Relaxed structures from a DFT study of Ni(acac)2 adsorbed on Ni/Si-terminated NiSi(111) precovered with 1.3 acac per nm²

They can include metastable forms and reference structures, such as a clean host or a free molecule. Learned potentials proposed many of the starting structures, and made any amorphous part.

A slab (C20H28Ni57O8Si64), relaxed in rev-vdW-DF2 with the first 68 atoms held:
177
Lattice="12.7812 0 0 -2.3901 12.0786 0 0 0 27.5" pbc="T T F"
Si 12.391 1.375 6
Si 5.402 4.395 6
Si 11.195 7.415 6
Si 4.207 10.434 6
Ni 7.761 0.351 6.214
Ni 0.773 3.371 6.214
Ni 6.566 6.391 6.214
Ni -0.422 9.41 6.214
Si 2.795 2.331 6.349
Si 8.588 5.351 6.349
Si 1.6 8.37 6.349
Si 7.393 11.39 6.349
Si 8.068 2.721 6.425
Si 1.08 5.741 6.425
Si 6.873 8.76 6.425
Si -0.115 11.78 6.425
Ni 10.09 1.681 6.56
Ni 3.102 4.701 6.56
Ni 8.895 7.721 6.56
Ni 1.907 10.74 6.56
Si 5.46 0.657 6.774
Si 11.253 3.677 6.774
Si 4.265 6.697 6.774
Si 10.058 9.716 6.774
Ni 4.741 2.824 7.511
Ni 10.534 5.844 7.511
Ni 3.546 8.863 7.511
Ni 9.339 11.883 7.511
Ni 1.213 1.257 7.78
Ni 7.007 4.277 7.78
Ni 0.018 7.296 7.78
Ni 5.811 10.316 7.78
Si 7.483 0.404 8.517
Si 0.494 3.424 8.517
Si 6.288 6.443 8.517
Si -0.701 9.463 8.517
Ni 8.646 2.4 8.731
Ni 1.658 5.42 8.731
Ni 7.451 8.439 8.731
Ni 0.463 11.459 8.731
Si 10.668 1.36 8.866
Si 3.16 1.75 8.942
Si 3.68 4.379 8.866
Si 8.953 4.77 8.942
Si 9.473 7.399 8.866
Si 1.965 7.789 8.942
Si 2.485 10.419 8.866
Si 7.758 10.809 8.942
Ni 5.182 0.71 9.077
Ni 10.975 3.73 9.077
Ni 3.987 6.749 9.077
Ni 9.78 9.769 9.077
Si 6.345 2.706 9.291
Si -0.643 5.725 9.291
Si 5.15 8.745 9.291
Si -1.838 11.765 9.291
Ni -0.167 1.853 10.028
Ni 5.627 4.873 10.028
Ni -1.362 7.892 10.028
Ni 4.432 10.912 10.028
Ni 9.087 0.286 10.296
Ni 2.099 3.305 10.296
Ni 7.892 6.325 10.296
Ni 0.903 9.345 10.296
Si 8.368 2.453 11.033
Si 1.38 5.472 11.033
Si 7.173 8.492 11.033
Si 0.185 11.512 11.033
Ni 3.745 1.442 11.236
Ni 2.546 7.479 11.232
Ni 9.533 4.453 11.292
Ni 8.345 10.5 11.27
Si 5.742 0.368 11.447
Si 11.051 0.765 11.437
Si 11.532 3.389 11.424
Si 4.565 6.395 11.429
Si 9.858 6.806 11.45
Si 10.356 9.426 11.419
Si 2.845 9.85 11.43
Si 4.047 3.788 11.479
Ni 6.072 2.725 11.594
Ni -0.894 5.745 11.576
Ni 4.871 8.758 11.566
Ni -2.105 11.789 11.559
Si 1.472 1.716 11.728
Si 7.221 4.741 11.704
Si 0.248 7.759 11.724
Si 6.05 10.759 11.759
Ni 6.501 6.926 12.602
Ni -0.531 9.997 12.647
Ni 7.626 0.885 12.705
Ni 0.617 3.933 12.655
Ni 9.939 2.258 12.83
Ni 2.933 5.342 12.817
Ni 8.738 8.321 12.844
Ni 1.736 11.376 12.867
Si 3.358 1.386 13.614
Si 9.124 4.268 13.626
Ni 10.389 6.439 13.638
Si 2.214 7.391 13.594
Ni 3.346 9.472 13.612
Si 8.022 10.39 13.649
Ni 11.553 0.379 13.667
Ni 4.526 3.451 13.697
Ni 1.012 1.649 13.854
Ni 6.816 4.691 13.858
Ni -0.148 7.695 13.863
Si 10.659 8.797 13.94
Ni 5.671 10.601 13.929
Si 4.866 5.824 13.989
Si 5.237 8.344 13.971
Si 6.634 2.494 14.077
Si 11.79 2.712 14.142
Si -1.608 11.482 14.075
Si 3.655 11.752 14.054
Si -0.324 5.42 14.192
Si 8.198 6.52 14.241
Si 1.166 9.56 14.224
Si 9.341 0.527 14.254
Si 2.266 3.595 14.259
Ni 10.513 4.688 15.317
O 0.598 5.281 15.633
O -0.812 11.19 15.631
O 6.634 1.895 15.654
C 6.127 0.557 15.84
O 9.201 0.73 15.935
O 11.541 3.01 15.863
O 1.276 9.58 15.942
C 1.554 4.267 16.005
H 4.094 1.277 16.115
H 3.131 5.766 16.176
C 8.166 6.494 16.284
O 8.884 4.229 16.543
C 4.833 0.651 16.639
H 7.317 7.123 16.592
C 4.722 11.774 16.56
C 6.07 11.875 16.622
C 7.975 5.066 16.694
H 9.366 9.095 16.718
C 2.692 4.951 16.772
O 10.519 6.344 16.756
C 9.462 6.988 16.84
H 7.633 10.443 16.838
H 9.657 11.621 16.776
H 2.003 11.739 16.808
C -1.092 10.996 16.884
C -0.418 2.931 16.956
C 0.879 3.312 16.957
H 3.484 4.221 17.001
H 5.855 5.242 17.034
C 0.765 9.383 17.132
H 4.278 10.952 17.129
H 6.556 3.612 17.355
C 6.721 4.694 17.431
H 1.046 7.317 17.419
C -2.254 11.718 17.448
H 0.384 0.713 17.45
C 9.451 8.329 17.511
C 6.905 10.974 17.473
H 5.045 1.119 17.617
C -0.296 10.125 17.639
H 2.312 5.368 17.72
H 2.482 8.289 17.796
H 1.42 3.124 17.89
C 1.385 8.26 17.889
H 10.982 1.616 17.957
H 10.392 8.486 18.047
H 6.29 10.234 18.003
C 11.589 2.508 18.167
H 8.586 8.448 18.179
H 7.476 11.56 18.212
H 10.882 3.316 18.423
H 6.847 4.978 18.492
H 10.272 11.391 18.463
H -0.574 9.958 18.679
H 1.092 8.256 18.946
H 12.246 2.336 19.03

A slab (C20H28Ni57O8Si64), relaxed in rev-vdW-DF2 with the first 68 atoms held:
177
Lattice="12.7812 0 0 -2.3901 12.0786 0 0 0 27.5" pbc="T T F"
Si 12.391 1.375 6
Si 5.402 4.395 6
Si 11.195 7.415 6
Si 4.207 10.434 6
Ni 7.761 0.351 6.214
Ni 0.773 3.371 6.214
Ni 6.566 6.391 6.214
Ni -0.422 9.41 6.214
Si 2.795 2.331 6.349
Si 8.588 5.351 6.349
Si 1.6 8.37 6.349
Si 7.393 11.39 6.349
Si 8.068 2.721 6.425
Si 1.08 5.741 6.425
Si 6.873 8.76 6.425
Si -0.115 11.78 6.425
Ni 10.09 1.681 6.56
Ni 3.102 4.701 6.56
Ni 8.895 7.721 6.56
Ni 1.907 10.74 6.56
Si 5.46 0.657 6.774
Si 11.253 3.677 6.774
Si 4.265 6.697 6.774
Si 10.058 9.716 6.774
Ni 4.741 2.824 7.511
Ni 10.534 5.844 7.511
Ni 3.546 8.863 7.511
Ni 9.339 11.883 7.511
Ni 1.213 1.257 7.78
Ni 7.007 4.277 7.78
Ni 0.018 7.296 7.78
Ni 5.811 10.316 7.78
Si 7.483 0.404 8.517
Si 0.494 3.424 8.517
Si 6.288 6.443 8.517
Si -0.701 9.463 8.517
Ni 8.646 2.4 8.731
Ni 1.658 5.42 8.731
Ni 7.451 8.439 8.731
Ni 0.463 11.459 8.731
Si 10.668 1.36 8.866
Si 3.16 1.75 8.942
Si 3.68 4.379 8.866
Si 8.953 4.77 8.942
Si 9.473 7.399 8.866
Si 1.965 7.789 8.942
Si 2.485 10.419 8.866
Si 7.758 10.809 8.942
Ni 5.182 0.71 9.077
Ni 10.975 3.73 9.077
Ni 3.987 6.749 9.077
Ni 9.78 9.769 9.077
Si 6.345 2.706 9.291
Si -0.643 5.725 9.291
Si 5.15 8.745 9.291
Si -1.838 11.765 9.291
Ni -0.167 1.853 10.028
Ni 5.627 4.873 10.028
Ni -1.362 7.892 10.028
Ni 4.432 10.912 10.028
Ni 9.087 0.286 10.296
Ni 2.099 3.305 10.296
Ni 7.892 6.325 10.296
Ni 0.903 9.345 10.296
Si 8.368 2.453 11.033
Si 1.38 5.472 11.033
Si 7.173 8.492 11.033
Si 0.185 11.512 11.033
Ni 3.715 1.455 11.287
Ni 9.524 4.441 11.289
Ni 2.563 7.509 11.269
Ni 8.325 10.497 11.268
Si 5.726 0.371 11.435
Si 11.043 0.787 11.408
Si 11.53 3.374 11.44
Si 4.583 6.426 11.423
Si 10.327 9.401 11.411
Si 2.858 9.861 11.377
Si 4.046 3.79 11.46
Si 9.866 6.784 11.456
Ni -2.123 11.762 11.535
Ni 6.058 2.724 11.557
Ni -0.9 5.72 11.583
Ni 4.912 8.801 11.612
Si 7.187 4.756 11.73
Si 0.249 7.743 11.71
Si 1.435 1.694 11.754
Si 6.061 10.804 11.809
Ni 0.656 3.898 12.626
Ni -0.545 9.954 12.612
Ni 7.6 0.89 12.702
Ni 6.468 6.987 12.697
Ni 2.91 5.314 12.777
Ni 8.712 8.3 12.792
Ni 1.694 11.373 12.774
Ni 9.947 2.264 12.867
Ni 3.221 9.343 13.526
Ni 11.607 0.448 13.589
Si 9.084 4.316 13.597
Si 2.104 7.323 13.591
Ni 4.518 3.454 13.689
Ni 10.351 6.383 13.677
Ni -0.193 7.656 13.84
Ni 1.075 1.688 13.924
Si 6.537 2.473 13.874
Ni 6.801 4.685 13.892
Si 4.821 5.792 13.934
Si 10.645 8.742 13.948
Ni 5.325 10.622 13.87
Si -1.537 11.551 13.894
Si 9.373 0.248 14.025
Si 3.425 1.335 14.033
Si 8.772 10.338 14.005
Si -0.37 5.365 14.113
Si 11.834 2.721 14.212
Si 5.051 8.206 14.174
Si 1.101 9.578 14.181
Si 3.411 11.685 14.157
Si 2.287 3.651 14.289
Si 8.162 6.558 14.29
Ni 10.587 4.407 15.232
O 7.889 10.187 15.447
O 0.468 5.29 15.586
O 2.853 12.04 15.71
O 5.623 8.448 15.799
O 0.975 9.766 15.846
C 7.032 11.302 15.767
C 4.023 0.711 15.897
O 11.729 2.821 16.003
C 1.57 4.46 15.985
H 2.95 6.155 15.994
C 5.678 10.841 16.204
H 5.145 2.517 16.324
C 8.083 6.468 16.29
C 5.153 9.589 16.395
H 11.07 0.362 16.512
C 0.226 10.702 16.509
C 0.521 12.022 16.509
O 9.109 4.3 16.57
H 7.12 6.925 16.561
H -1.56 9.526 16.63
C 8.112 5.037 16.716
C 2.588 5.373 16.677
H 3.148 8.877 16.657
H 5.107 11.635 16.696
C 4.38 1.889 16.798
C 10.079 0.049 16.862
H 5.996 4.77 16.945
O 10.389 6.812 16.915
H 3.496 2.507 17.001
C -0.122 2.834 17.022
C 1.071 3.461 16.98
H 3.455 4.796 17.035
C 9.229 7.182 17.005
H 2.199 0.574 17.052
H 9.495 0.955 17.087
H 8.38 9.121 17.241
C 3.952 9.347 17.248
C -0.889 10.095 17.297
C 6.926 4.522 17.481
H 2.104 5.863 17.538
H 7.001 3.439 17.63
H 3.566 10.271 17.694
H 4.771 1.507 17.759
H -1.468 10.859 17.833
H 7.793 11.529 17.785
H 1.679 3.351 17.881
C 8.803 8.331 17.882
H 4.226 8.635 18.046
H -0.487 9.364 18.018
H 12.194 1.028 18.125
C 12.192 2.12 18.256
H 11.159 2.42 18.491
H 6.882 5.029 18.461
H 9.657 8.713 18.452
H 8.002 8.008 18.567
H 0.053 2.369 19.11

A slab (C20H28Ni57O8Si64), relaxed in rev-vdW-DF2 with the first 68 atoms held:
177
Lattice="12.7812 0 0 -2.3901 12.0786 0 0 0 27.5" pbc="T T F"
Si 12.391 1.375 6
Si 5.402 4.395 6
Si 11.195 7.415 6
Si 4.207 10.434 6
Ni 7.761 0.351 6.214
Ni 0.773 3.371 6.214
Ni 6.566 6.391 6.214
Ni -0.422 9.41 6.214
Si 2.795 2.331 6.349
Si 8.588 5.351 6.349
Si 1.6 8.37 6.349
Si 7.393 11.39 6.349
Si 8.068 2.721 6.425
Si 1.08 5.741 6.425
Si 6.873 8.76 6.425
Si -0.115 11.78 6.425
Ni 10.09 1.681 6.56
Ni 3.102 4.701 6.56
Ni 8.895 7.721 6.56
Ni 1.907 10.74 6.56
Si 5.46 0.657 6.774
Si 11.253 3.677 6.774
Si 4.265 6.697 6.774
Si 10.058 9.716 6.774
Ni 4.741 2.824 7.511
Ni 10.534 5.844 7.511
Ni 3.546 8.863 7.511
Ni 9.339 11.883 7.511
Ni 1.213 1.257 7.78
Ni 7.007 4.277 7.78
Ni 0.018 7.296 7.78
Ni 5.811 10.316 7.78
Si 7.483 0.404 8.517
Si 0.494 3.424 8.517
Si 6.288 6.443 8.517
Si -0.701 9.463 8.517
Ni 8.646 2.4 8.731
Ni 1.658 5.42 8.731
Ni 7.451 8.439 8.731
Ni 0.463 11.459 8.731
Si 10.668 1.36 8.866
Si 3.16 1.75 8.942
Si 3.68 4.379 8.866
Si 8.953 4.77 8.942
Si 9.473 7.399 8.866
Si 1.965 7.789 8.942
Si 2.485 10.419 8.866
Si 7.758 10.809 8.942
Ni 5.182 0.71 9.077
Ni 10.975 3.73 9.077
Ni 3.987 6.749 9.077
Ni 9.78 9.769 9.077
Si 6.345 2.706 9.291
Si -0.643 5.725 9.291
Si 5.15 8.745 9.291
Si -1.838 11.765 9.291
Ni -0.167 1.853 10.028
Ni 5.627 4.873 10.028
Ni -1.362 7.892 10.028
Ni 4.432 10.912 10.028
Ni 9.087 0.286 10.296
Ni 2.099 3.305 10.296
Ni 7.892 6.325 10.296
Ni 0.903 9.345 10.296
Si 8.368 2.453 11.033
Si 1.38 5.472 11.033
Si 7.173 8.492 11.033
Si 0.185 11.512 11.033
Ni 3.723 1.443 11.242
Ni 9.536 4.446 11.217
Ni 2.528 7.483 11.242
Ni 8.341 10.486 11.216
Si 5.764 0.391 11.402
Si 11.035 0.751 11.435
Si 11.548 3.392 11.4
Si 4.043 3.818 11.45
Si 4.57 6.431 11.402
Si 9.839 6.79 11.442
Si 10.35 9.428 11.401
Si 2.848 9.857 11.449
Ni 6.062 2.751 11.566
Ni -0.917 5.733 11.553
Ni 4.868 8.79 11.567
Ni -2.111 11.77 11.551
Si 1.434 1.727 11.823
Si 7.248 4.741 11.787
Si 0.238 7.765 11.826
Si 6.052 10.78 11.79
Ni 7.705 0.884 12.544
Ni 6.512 6.924 12.549
Ni 0.646 3.959 12.689
Ni -0.547 9.991 12.681
Ni 9.923 2.265 12.807
Ni 2.978 5.425 12.823
Ni 8.73 8.307 12.812
Ni 1.784 11.464 12.825
Ni 11.579 0.385 13.637
Si 3.434 1.438 13.617
Si 9.23 4.333 13.61
Ni 10.382 6.429 13.649
Si 2.232 7.474 13.617
Ni 3.375 9.551 13.648
Si 8.033 10.373 13.605
Ni 4.571 3.514 13.651
Si 6.499 2.371 13.929
Si 11.823 2.717 13.919
Si 5.303 8.41 13.934
Si 10.624 8.768 13.935
Ni 6.87 4.646 13.975
Si 4.931 5.881 14.014
Ni 5.673 10.684 13.981
Si 3.738 11.919 14.02
Ni 1.123 1.734 14.076
Si -0.345 5.512 14.13
Ni -0.084 7.765 14.08
Si -1.519 11.566 14.1
Si 9.361 0.475 14.224
Si 2.399 3.734 14.209
Si 8.168 6.517 14.229
Si 1.202 9.764 14.205
C 11.994 3.438 15.723
O -0.342 4.811 15.679
C 10.802 9.529 15.729
O -1.498 10.888 15.655
O 2.271 3.838 15.905
O 1.073 9.874 15.895
C 0.296 2.458 16.134
C -0.921 8.53 16.157
H 8.8 10.158 16.207
C 1.657 2.656 16.28
H 9.979 3.995 16.25
C 0.446 8.697 16.272
H 2.289 7.616 16.488
H -0.088 1.531 16.571
H 3.511 1.604 16.567
H 10.377 2.287 16.593
C 10.77 3.317 16.608
H -1.325 7.613 16.601
C 9.572 9.483 16.612
H 9.155 8.467 16.673
H 7.553 2.778 16.952
C 1.336 7.755 17.025
C 2.538 1.736 17.067
H 6.068 8.796 17.058
H 2.072 0.752 17.214
H 0.858 6.779 17.18
H 5.838 3.124 17.32
H 5.362 5.431 17.37
H 4.704 7.701 17.431
H 10.99 3.6 17.648
H 9.808 9.806 17.638
C 6.863 3.197 17.703
C 6.343 5.666 17.781
C 5.657 8.096 17.805
H 2.739 2.198 18.05
C 7.25 4.621 17.999
H 1.577 8.205 18.004
C 6.654 7 18.069
O 8.444 4.768 18.449
H 6.966 2.59 18.615
H 0.495 4.487 18.559
O 7.772 7.404 18.557
H 5.485 8.673 18.726
Ni 9.239 6.357 18.92
H -0.979 10.056 19.139
O 10.736 5.324 19.217
O 10.025 7.945 19.431
C 0.192 4.699 19.599
C -0.89 5.747 19.582
C -1.539 8.103 19.805
C -0.593 7.076 19.905
H -0.193 3.765 20.03
C -1.148 9.529 20.094
H 1.075 5.032 20.158
H 0.417 7.324 20.226
H -1.964 10.044 20.616
H -0.227 9.587 20.687

A slab (C20H28Ni57O8Si64), relaxed in rev-vdW-DF2 with the first 68 atoms held:
177
Lattice="12.7812 0 0 -2.3901 12.0786 0 0 0 35" pbc="T T F"
Si 12.391 1.375 6
Si 5.402 4.395 6
Si 11.195 7.415 6
Si 4.207 10.434 6
Ni 7.761 0.351 6.214
Ni 0.773 3.371 6.214
Ni 6.566 6.391 6.214
Ni -0.422 9.41 6.214
Si 2.795 2.331 6.349
Si 8.588 5.351 6.349
Si 1.6 8.37 6.349
Si 7.393 11.39 6.349
Si 8.068 2.721 6.425
Si 1.08 5.741 6.425
Si 6.873 8.76 6.425
Si -0.115 11.78 6.425
Ni 10.09 1.681 6.56
Ni 3.102 4.701 6.56
Ni 8.895 7.721 6.56
Ni 1.907 10.74 6.56
Si 5.46 0.657 6.774
Si 11.253 3.677 6.774
Si 4.265 6.697 6.774
Si 10.058 9.716 6.774
Ni 4.741 2.824 7.511
Ni 10.534 5.844 7.511
Ni 3.546 8.863 7.511
Ni 9.339 11.883 7.511
Ni 1.213 1.257 7.78
Ni 7.007 4.277 7.78
Ni 0.018 7.296 7.78
Ni 5.811 10.316 7.78
Si 7.483 0.404 8.517
Si 0.494 3.424 8.517
Si 6.288 6.443 8.517
Si -0.701 9.463 8.517
Ni 8.646 2.4 8.731
Ni 1.658 5.42 8.731
Ni 7.451 8.439 8.731
Ni 0.463 11.459 8.731
Si 10.668 1.36 8.866
Si 3.16 1.75 8.942
Si 3.68 4.379 8.866
Si 8.953 4.77 8.942
Si 9.473 7.399 8.866
Si 1.965 7.789 8.942
Si 2.485 10.419 8.866
Si 7.758 10.809 8.942
Ni 5.182 0.71 9.077
Ni 10.975 3.73 9.077
Ni 3.987 6.749 9.077
Ni 9.78 9.769 9.077
Si 6.345 2.706 9.291
Si -0.643 5.725 9.291
Si 5.15 8.745 9.291
Si -1.838 11.765 9.291
Ni -0.167 1.853 10.028
Ni 5.627 4.873 10.028
Ni -1.362 7.892 10.028
Ni 4.432 10.912 10.028
Ni 9.087 0.286 10.296
Ni 2.099 3.305 10.296
Ni 7.892 6.325 10.296
Ni 0.903 9.345 10.296
Si 8.368 2.453 11.033
Si 1.38 5.472 11.033
Si 7.173 8.492 11.033
Si 0.185 11.512 11.033
Ni 3.722 1.445 11.242
Ni 9.536 4.446 11.217
Ni 2.527 7.484 11.241
Ni 8.341 10.485 11.216
Si 5.765 0.394 11.401
Si 11.034 0.751 11.444
Si 11.545 3.389 11.404
Si 4.043 3.819 11.45
Si 4.57 6.434 11.401
Si 9.839 6.79 11.443
Si 10.35 9.429 11.403
Si 2.848 9.858 11.449
Ni 6.064 2.752 11.568
Ni -0.917 5.732 11.552
Ni 4.869 8.791 11.568
Ni -2.112 11.772 11.553
Si 1.432 1.728 11.826
Si 7.247 4.743 11.791
Si 0.237 7.766 11.825
Si 6.052 10.783 11.792
Ni 7.705 0.888 12.548
Ni 6.51 6.928 12.548
Ni 0.645 3.957 12.686
Ni -0.55 9.996 12.686
Ni 9.924 2.27 12.816
Ni 2.98 5.428 12.822
Ni 8.729 8.309 12.814
Ni 1.785 11.468 12.822
Si 3.431 1.439 13.618
Ni 4.573 3.516 13.648
Si 9.233 4.34 13.608
Ni 10.384 6.432 13.649
Si 2.237 7.478 13.616
Ni 3.378 9.555 13.647
Si 8.038 10.381 13.605
Ni 11.579 0.395 13.651
Si 6.499 2.372 13.941
Si 11.816 2.729 13.945
Si 5.304 8.412 13.941
Si 10.622 8.766 13.94
Ni 6.869 4.647 13.981
Si 4.932 5.883 14.017
Ni 5.675 10.687 13.981
Si 3.737 11.922 14.017
Ni 1.117 1.738 14.081
Si -0.33 5.527 14.112
Ni -0.078 7.776 14.078
Si -1.525 11.567 14.112
Si 9.359 0.48 14.228
Si 2.4 3.734 14.205
Si 8.165 6.518 14.225
Si 1.206 9.771 14.204
C 12.017 3.473 15.742
O -0.304 4.838 15.665
C 10.82 9.509 15.737
O -1.501 10.874 15.663
O 2.288 3.848 15.898
O 1.092 9.881 15.896
C 0.314 2.482 16.142
C -0.885 8.517 16.14
C 1.675 2.675 16.289
H 10.031 4.078 16.335
C 0.476 8.708 16.284
H 8.828 10.11 16.316
H -0.076 1.562 16.588
H 3.53 1.629 16.581
H -1.276 7.596 16.584
H 2.327 7.647 16.564
H 10.422 2.381 16.734
C 10.829 3.404 16.686
H 9.221 8.416 16.725
C 9.626 9.439 16.672
C 2.554 1.754 17.075
C 1.356 7.782 17.066
H 2.089 0.769 17.217
H 0.885 6.802 17.216
H 11.13 3.714 17.701
H 9.92 9.757 17.687
H 1.563 8.246 18.047
H 2.747 2.213 18.06
H 9.98 1.364 19.425
H 8.82 2.685 19.627
H 1.676 5.278 19.9
C 9.194 1.758 20.087
H 0.51 6.585 20.148
H 8.378 1.03 20.152
C 1.324 6.023 20.63
H 2.144 6.708 20.874
C 9.785 2.068 21.437
O 10.747 2.917 21.415
O -0.176 4.513 21.618
C 0.79 5.323 21.852
H 8.47 0.746 22.501
C 9.293 1.451 22.594
Ni 11.703 3.511 22.87
C 1.334 5.573 23.117
H 2.157 6.279 23.204
C 9.82 1.707 23.865
O 10.788 2.512 24.112
O -0.105 4.101 24.314
C 0.859 4.947 24.276
H 8.386 0.402 24.835
C 9.264 1.011 25.079
H 10.039 0.365 25.517
H 2.286 5.98 25.541
C 1.482 5.24 25.616
H 8.996 1.756 25.841
H 1.882 4.31 26.044
H 0.71 5.607 26.307

A slab (C20H28Ni57O8Si64), relaxed in rev-vdW-DF2 with the first 68 atoms held:
177
Lattice="12.7812 0 0 -2.3901 12.0786 0 0 0 35" pbc="T T F"
Si 12.391 1.375 6
Si 5.402 4.395 6
Si 11.195 7.415 6
Si 4.207 10.434 6
Ni 7.761 0.351 6.214
Ni 0.773 3.371 6.214
Ni 6.566 6.391 6.214
Ni -0.422 9.41 6.214
Si 2.795 2.331 6.349
Si 8.588 5.351 6.349
Si 1.6 8.37 6.349
Si 7.393 11.39 6.349
Si 8.068 2.721 6.425
Si 1.08 5.741 6.425
Si 6.873 8.76 6.425
Si -0.115 11.78 6.425
Ni 10.09 1.681 6.56
Ni 3.102 4.701 6.56
Ni 8.895 7.721 6.56
Ni 1.907 10.74 6.56
Si 5.46 0.657 6.774
Si 11.253 3.677 6.774
Si 4.265 6.697 6.774
Si 10.058 9.716 6.774
Ni 4.741 2.824 7.511
Ni 10.534 5.844 7.511
Ni 3.546 8.863 7.511
Ni 9.339 11.883 7.511
Ni 1.213 1.257 7.78
Ni 7.007 4.277 7.78
Ni 0.018 7.296 7.78
Ni 5.811 10.316 7.78
Si 7.483 0.404 8.517
Si 0.494 3.424 8.517
Si 6.288 6.443 8.517
Si -0.701 9.463 8.517
Ni 8.646 2.4 8.731
Ni 1.658 5.42 8.731
Ni 7.451 8.439 8.731
Ni 0.463 11.459 8.731
Si 10.668 1.36 8.866
Si 3.16 1.75 8.942
Si 3.68 4.379 8.866
Si 8.953 4.77 8.942
Si 9.473 7.399 8.866
Si 1.965 7.789 8.942
Si 2.485 10.419 8.866
Si 7.758 10.809 8.942
Ni 5.182 0.71 9.077
Ni 10.975 3.73 9.077
Ni 3.987 6.749 9.077
Ni 9.78 9.769 9.077
Si 6.345 2.706 9.291
Si -0.643 5.725 9.291
Si 5.15 8.745 9.291
Si -1.838 11.765 9.291
Ni -0.167 1.853 10.028
Ni 5.627 4.873 10.028
Ni -1.362 7.892 10.028
Ni 4.432 10.912 10.028
Ni 9.087 0.286 10.296
Ni 2.099 3.305 10.296
Ni 7.892 6.325 10.296
Ni 0.903 9.345 10.296
Si 8.368 2.453 11.033
Si 1.38 5.472 11.033
Si 7.173 8.492 11.033
Si 0.185 11.512 11.033
Ni 3.723 1.444 11.241
Ni 9.536 4.446 11.217
Ni 2.528 7.483 11.241
Ni 8.341 10.486 11.216
Si 5.767 0.394 11.401
Si 11.033 0.751 11.443
Si 11.545 3.39 11.403
Si 4.043 3.818 11.449
Si 4.571 6.433 11.401
Si 9.839 6.791 11.442
Si 10.35 9.43 11.403
Si 2.848 9.857 11.449
Ni 6.063 2.751 11.566
Ni -0.917 5.733 11.554
Ni 4.868 8.791 11.566
Ni -2.112 11.772 11.553
Si 1.433 1.728 11.826
Si 7.246 4.743 11.791
Si 0.238 7.767 11.825
Si 6.051 10.782 11.792
Ni 7.707 0.888 12.549
Ni 6.511 6.928 12.548
Ni 0.645 3.957 12.686
Ni -0.55 9.997 12.686
Ni 9.925 2.27 12.815
Ni 2.98 5.429 12.823
Ni 8.729 8.31 12.814
Ni 1.785 11.468 12.822
Ni 11.579 0.395 13.649
Si 3.432 1.439 13.617
Ni 4.574 3.516 13.646
Si 9.232 4.339 13.607
Ni 10.385 6.433 13.648
Si 2.236 7.478 13.617
Ni 3.379 9.556 13.646
Si 8.037 10.38 13.606
Si 6.502 2.375 13.938
Si 11.817 2.728 13.942
Si 5.307 8.414 13.938
Si 10.622 8.767 13.941
Ni 6.872 4.648 13.982
Si 4.933 5.883 14.016
Ni 5.678 10.688 13.982
Si 3.738 11.922 14.016
Ni 1.117 1.738 14.081
Si -0.328 5.528 14.112
Ni -0.078 7.777 14.08
Si -1.525 11.567 14.112
Si 9.361 0.483 14.234
Si 2.402 3.732 14.204
Si 8.166 6.52 14.228
Si 1.206 9.772 14.203
C 12.018 3.472 15.737
O -0.304 4.836 15.664
C 10.821 9.51 15.737
O -1.501 10.875 15.664
O 2.289 3.845 15.896
O 1.092 9.884 15.895
C 0.314 2.48 16.139
C -0.883 8.519 16.138
C 1.675 2.672 16.286
H 10.031 4.076 16.331
C 0.479 8.71 16.284
H 8.833 10.115 16.323
H -0.077 1.56 16.584
H 3.528 1.62 16.576
H -1.273 7.597 16.582
H 2.331 7.655 16.568
H 10.419 2.376 16.722
C 10.827 3.399 16.678
H 9.217 8.417 16.719
C 9.627 9.438 16.673
C 2.554 1.751 17.074
C 1.359 7.788 17.069
H 2.086 0.768 17.222
H 0.891 6.807 17.221
H 11.128 3.702 17.695
H 9.924 9.745 17.69
H 1.564 8.254 18.049
H 2.753 2.215 18.055
H 9.709 0.2 18.849
H 9.316 2.475 19.35
H 8.864 11.765 19.593
H 8.763 4.738 19.717
C 7.816 12.033 19.796
H 7.337 11.151 20.243
C 9.684 2.356 20.367
C 9.166 4.798 20.735
C 10.165 1.105 20.768
H 9.992 5.525 20.754
C 9.665 3.463 21.224
H 8.39 5.174 21.416
O 10.611 0.831 21.939
O 10.061 3.454 22.443
Ni 10.741 2.005 23.353
O 11.417 0.555 24.258
O 10.89 3.183 24.757
H -2.134 10.868 25.205
C 11.852 0.554 25.464
C 11.383 2.92 25.911
C 9.959 11.295 25.947
H 9.109 10.602 26.037
C 11.869 1.67 26.309
H -0.887 4.945 26.381
C 11.401 4.089 26.862
H 10.461 11.372 26.918
H 10.368 4.393 27.086
H 12.27 1.559 27.315
H 11.916 3.847 27.798
